Relaxed surfaces of Ca2Hf7O16 (R-3)

Miller indices refer to the conventional cell with roughly a = 6.3 Å, c = 26.3 Å. A slab's termination, or an adsorbate's site, needn't be the most stable one. Unless it was free, the lattice is the bulk crystal's, which may come from another functional.

A (02-21) slab (8 Ca, 28 Hf and 64 O atoms), relaxed in r2SCAN:
100
Lattice="6.3272 0 0 -3.1636 17.665 0 0 0 25.7243" pbc="T T F"
O 3.68 6.078 7.499
O 1.492 3.984 7.553
O 1.459 7.872 7.663
O -0.909 9.988 7.814
Hf 1.727 5.959 7.901
Ca 3.357 9.062 7.883
O 3.28 11.545 7.988
O 0.851 12.726 8.067
O 1.844 16.315 8.146
Hf -1.082 11.806 8.417
O -1.248 14.156 8.553
Hf 0.796 14.66 8.627
O 1.478 1.164 8.684
Hf 3.153 17.568 9.048
Hf 2.205 3.024 9.091
O 4.287 3.477 9.131
Hf 4.453 5.638 9.23
O 0.093 6.027 9.23
Ca 0.169 8.708 9.341
Hf 2.128 11.809 9.574
O 2.445 5.29 9.778
O 4.179 7.594 9.814
O 2.408 9.815 9.915
O 0.108 11.165 9.946
O 2.224 13.991 9.952
O 5.228 0.792 10.365
O -2.173 12.286 10.359
O 0.072 15.232 10.413
O -2.237 16.509 10.367
Hf -1.926 14.42 10.497
O 0.807 3.385 10.65
O 3.072 2.156 10.902
Ca -0.057 17.486 10.939
Hf 5.019 2.793 11.051
O 5.07 4.924 11.249
Hf 0.855 5.596 11.176
O 1.312 7.533 11.236
Hf 3.197 8.567 11.328
O -1.417 9.657 11.632
Hf -0.741 11.538 11.761
O 1.443 12.124 11.791
Hf 1.219 14.312 11.993
O -0.81 13.661 12.191
O 3.196 14.799 12.166
Hf 1.909 2.621 12.498
O -0.062 1.984 12.582
O 2.193 4.792 12.646
O 0.95 16.206 12.708
Ca 3.158 17.233 12.67
O 4.058 7.305 12.798
O 2.27 0.677 12.926
O 2.214 9.442 13.016
O 4.134 3.19 13.078
O 0.062 5.998 13.143
Ca 0.005 8.414 13.054
Hf 4.419 5.361 13.227
O 3.974 11.986 13.534
O -0.033 10.849 13.559
Hf 1.945 11.335 13.731
O 1.721 13.524 13.933
Hf -2.423 14.11 13.963
O -1.746 15.99 14.093
Hf -0.033 17.08 14.396
O 5.015 0.449 14.488
Hf 5.473 2.386 14.548
O 1.257 3.058 14.475
Hf 1.308 5.19 14.673
O 3.256 5.827 14.822
Ca 3.22 8.161 14.786
O -0.807 4.598 15.074
Hf -1.238 11.228 15.228
O 3.092 10.416 15.311
O 1.099 7.191 15.359
O -0.927 9.139 15.357
O -0.991 13.362 15.365
O 0.94 11.656 15.772
O 3.056 14.483 15.779
O 0.755 15.833 15.81
O 2.148 0.388 15.91
O 3.882 2.693 15.946
Hf 1.035 13.838 16.151
Ca 2.995 16.939 16.383
O -0.093 1.956 16.494
Hf 1.875 2.345 16.494
O 2.041 4.506 16.594
Hf 4.122 4.959 16.634
Hf 0.011 8.08 16.677
O 4.849 6.819 17.041
Hf 2.367 10.988 17.097
O -1.915 11.492 17.171
Hf -2.082 13.841 17.307
O 1.319 9.332 17.579
O 2.312 12.921 17.657
O -0.116 14.102 17.736
Hf 4.6 2.023 17.823
Ca -0.194 16.585 17.841
O -2.255 15.66 17.91
O 4.869 0.11 18.061
O 2.647 1.904 18.225
O 4.836 3.999 18.171

A (02-27) slab (10 Ca, 35 Hf and 80 O atoms), relaxed in r2SCAN with the first 49 atoms held:
125
Lattice="6.3272 0 0 3.1636 21.7299 0 0 0 26.9899" pbc="T T F"
O 6.327 18.673 11.314
Hf 5.159 3.633 11.399
O 1.777 6.309 11.444
O 7.263 9.296 11.625
Hf 3.975 6.826 11.718
O 1.799 0.837 11.941
O 4.027 19.939 11.929
Ca 3.164 10.328 12.018
O 6.327 13.433 12.019
O 0.953 3.784 12.176
O 5.503 16.533 12.325
Hf 7.511 17.27 12.297
O 3.988 14.45 12.449
Hf 8.307 13.713 12.477
O 5.375 5.469 12.599
O 4.528 8.415 12.834
O 5.464 11.044 12.845
O 3.164 17.55 12.756
Ca 6.327 20.655 12.757
Hf 2.352 2.427 13.056
O 8.555 21.687 13.15
O 4.55 2.944 13.33
Hf 1.168 5.62 13.376
O 3.164 6.196 13.529
Hf 6.327 9.253 13.495
O 3.164 12.31 13.46
Hf 5.159 12.886 13.614
O 8.104 15.562 13.659
O 7.263 18.548 13.84
Hf 3.975 16.079 13.933
O 7.191 7.462 14.145
O 3.164 0.956 14.234
O 1.799 10.09 14.156
Ca 3.164 19.58 14.233
O 7.28 13.037 14.391
O 2.339 4.056 14.541
Hf 4.347 4.793 14.512
Hf 5.144 1.236 14.693
O 0.824 1.973 14.665
O 5.375 14.722 14.814
O 6.327 5.073 14.971
Ca 3.164 8.178 14.972
O 4.528 17.668 15.049
O 5.464 20.297 15.061
Hf 2.352 11.68 15.272
O 5.391 9.21 15.365
O 4.55 12.197 15.546
Hf 7.496 14.873 15.591
O 3.164 21.563 15.676
O 5.481 4.12 7.382
O 3.395 16.592 7.492
O 4.656 7.292 7.739
O 7.151 17.643 8.083
Hf 5.136 16.888 8.272
Ca 6.479 2.369 8.403
Hf 5.511 5.583 8.529
O 2.461 14.115 8.488
O 2.209 3.03 8.83
O 1.181 6.216 8.86
O 3.874 10.663 8.896
O 6.316 15.395 8.925
Hf 8.406 16.033 8.929
Hf 4.674 8.737 8.973
O 6.561 9.419 9.057
Hf 3.306 12.528 9.247
O 5.023 18.66 9.213
O 1.02 0.265 9.384
Hf 7.092 19.106 9.543
Ca 3.029 1.216 9.922
O 6.319 4.17 9.862
O 4.971 13.142 9.933
O 4.127 16.227 9.992
Hf 1.996 4.478 10.095
Hf 1.162 7.892 10.094
O 7.693 20.896 10.115
O 4.007 5.269 10.155
O 5.526 7.397 10.388
O 3.173 8.366 10.364
O 8.546 17.936 10.353
O 5.373 1.771 10.645
Ca 6.408 11.261 10.629
Hf 5.6 14.907 10.826
O 2.223 12.259 10.897
Hf 0.061 0.03 11.041
O 7.712 15.404 11.049
Hf 4.302 18.119 11.18
O 3.162 3.161 11.299
O 3.165 15.344 15.691
Hf 2.025 0.387 15.81
O 4.943 3.102 15.941
Hf 6.266 18.476 15.949
O 4.104 6.247 16.093
Hf 0.727 3.598 16.163
O 7.281 16.734 16.345
Ca 6.247 7.244 16.361
O 4.108 0.57 16.637
O 3.154 10.14 16.626
O 7.129 11.109 16.602
O 2.32 13.237 16.835
Hf 5.165 10.614 16.896
Hf 4.331 14.028 16.895
O 8.125 19.34 16.875
O 2.201 2.279 16.998
O 1.357 5.364 17.056
O 6.336 14.336 17.128
Ca 3.298 17.29 17.068
Hf 8.726 21.129 17.447
O 5.308 18.241 17.606
Hf 3.021 5.978 17.743
O 4.468 21.576 17.776
O 6.093 9.087 17.933
Hf 1.653 9.769 18.017
Hf 4.249 2.473 18.061
O 6.338 3.111 18.065
O 2.453 7.843 18.094
O 5.146 12.29 18.13
O 4.118 15.476 18.16
O 3.866 4.391 18.502
Hf 7.143 12.922 18.461
Ca 6.175 16.137 18.586
Hf 1.192 1.618 18.718
O 5.504 0.862 18.907
O 1.671 11.214 19.251
O 2.932 1.914 19.498
O 7.174 14.386 19.607

A (12-38) slab (12 Ca, 42 Hf and 96 O atoms), relaxed in r2SCAN with the first 61 atoms held:
150
Lattice="11.4262 0 0 4.4188 15.2031 0 0 0 26.7479" pbc="T T F"
O 8.639 3.982 11.293
Hf 12.233 5.455 11.371
Hf 4.527 14.119 11.529
O 3.702 0.39 11.606
O 10.544 6.934 11.738
Ca 3.251 8.082 11.742
O 7.129 9.76 11.761
O 12.079 3.384 11.883
O 5.265 6.528 11.87
Hf 2.101 1.65 12.035
O 12.531 9.306 12.023
O 2.616 5.726 12.224
O 9.242 12.16 12.159
Hf 4.419 4.67 12.327
Hf 7.83 13.643 12.279
O 6.221 3.614 12.429
Hf 5.426 10.9 12.374
O 4.014 12.383 12.494
O 7.732 0.034 12.63
Hf 6.737 7.69 12.618
O 3.572 2.812 12.783
O 8.184 5.956 12.77
Ca 5.587 1.258 12.911
O 9.72 2.406 12.916
O 6.127 14.783 12.892
O 5.136 8.95 13.047
Hf 8.729 10.424 13.124
Hf 8.031 3.885 13.283
O 11.624 5.358 13.36
O 7.04 11.902 13.491
Ca 11.173 13.05 13.495
O 15.052 14.728 13.515
O 8.576 8.352 13.636
O 13.188 11.496 13.623
Hf 10.023 6.618 13.788
O 9.028 14.275 13.777
O 1.32 1.925 13.912
Hf 11.334 3.408 14.032
O 10.538 10.695 13.978
Hf 8.93 0.665 14.128
Hf 12.341 9.638 14.08
O 7.518 2.148 14.248
O 2.718 8.582 14.182
O 4.229 5.002 14.383
Hf 14.659 12.658 14.372
O 11.495 7.78 14.537
O 4.681 10.924 14.524
O 9.631 4.548 14.645
Ca 2.083 6.227 14.664
O 6.216 7.374 14.669
O 13.058 13.919 14.8
Hf 0.807 0.189 14.877
Hf 4.527 8.853 15.036
O 8.121 10.326 15.113
O 10.544 1.668 15.244
Ca 3.251 2.815 15.249
O 7.129 4.494 15.268
O 5.265 1.261 15.377
O 5.072 13.321 15.39
O 12.531 4.04 15.53
Hf 6.519 11.587 15.542
O 12.315 5.885 7.32
O 1.829 2.855 7.703
O 3.892 5.519 8.048
Hf 11.867 4.182 8.275
O 3.348 8.46 8.31
O 5.499 11.601 8.282
Hf 2.328 6.692 8.384
O 7.206 14.938 8.361
O 4.838 2.12 8.482
O 11.011 2.356 8.85
Hf 3.568 3.596 8.76
Hf 4.7 9.873 8.842
O 6.267 8.781 8.921
Hf 1.128 1.007 8.976
Hf 6.723 12.947 9.129
O 8.24 11.152 9.242
O 7.578 5.166 9.263
O 9.614 7.959 9.394
Ca 5.762 6.339 9.458
O 5.109 14.26 9.452
Hf 4.291 0.494 9.637
O 1.859 4.758 9.557
O 11.503 10.518 9.682
O 10.681 4.76 9.931
Hf 8.079 9.17 9.885
O 2.639 1.945 9.971
O 8.645 13.573 10.036
Ca 6.801 3.074 10.056
O 12.793 7.262 10.108
O 8.754 1.486 10.215
O 4.668 4.238 10.282
Hf 9.962 11.769 10.311
O 6.151 0.65 10.353
Hf 8.856 5.91 10.565
Hf 11.264 8.709 10.56
O 7.491 7.398 10.73
O 4.18 10.185 10.721
Hf 10.198 2.676 10.845
O 14.101 13.881 10.78
Hf 12.365 14.903 10.755
O 11.492 13.017 10.852
O 0.32 1.009 10.957
O 6.194 12.643 11.067
O 9.629 9.835 11.236
Ca 13.376 11.538 11.27
O 2.62 0.42 15.639
O 9.246 6.854 15.62
O 10.665 13.541 15.893
Hf 5.544 5.632 15.954
Hf 7.923 8.402 15.987
O 12.203 10.128 16.011
Hf 8.85 14.601 16.032
Hf 6.716 2.539 16.109
O 8.107 0.71 16.194
O 4.06 7.07 16.173
O 8.022 12.689 16.266
Ca 10.089 11.169 16.371
O 14.096 12.391 16.38
O 6.113 9.498 16.451
Hf 8.764 5.113 16.641
O 3.443 9.523 16.727
O 0.149 0.142 16.831
O 5.277 3.809 16.758
Hf 12.492 13.744 16.789
O 7.182 6.401 17.052
O 9.306 9.073 17.134
O 8.451 3.091 17.152
Ca 11.117 7.703 17.157
Hf 9.934 1.383 17.254
O 5.659 11.905 17.319
O 13.164 6.181 17.43
Hf 12.371 4.228 17.502
O 10.48 5.388 17.529
O 2.458 3.04 17.57
Hf 13.343 10.754 17.632
Hf 4.296 13.392 17.739
Hf 3.014 7.807 17.836
O 11.918 12.153 17.894
O 8.489 14.833 17.916
Ca 2.116 0.852 18.045
O 13.892 14.66 18.041
O 11.165 2.64 18.089
O 12.867 8.922 18.377
Hf 5.205 10.176 18.438
O 3.562 11.496 18.712
Ca 7.379 12.759 18.693
O 5.613 14.08 18.937
O 4.438 8.34 19.005
O 6.661 10.739 19.448
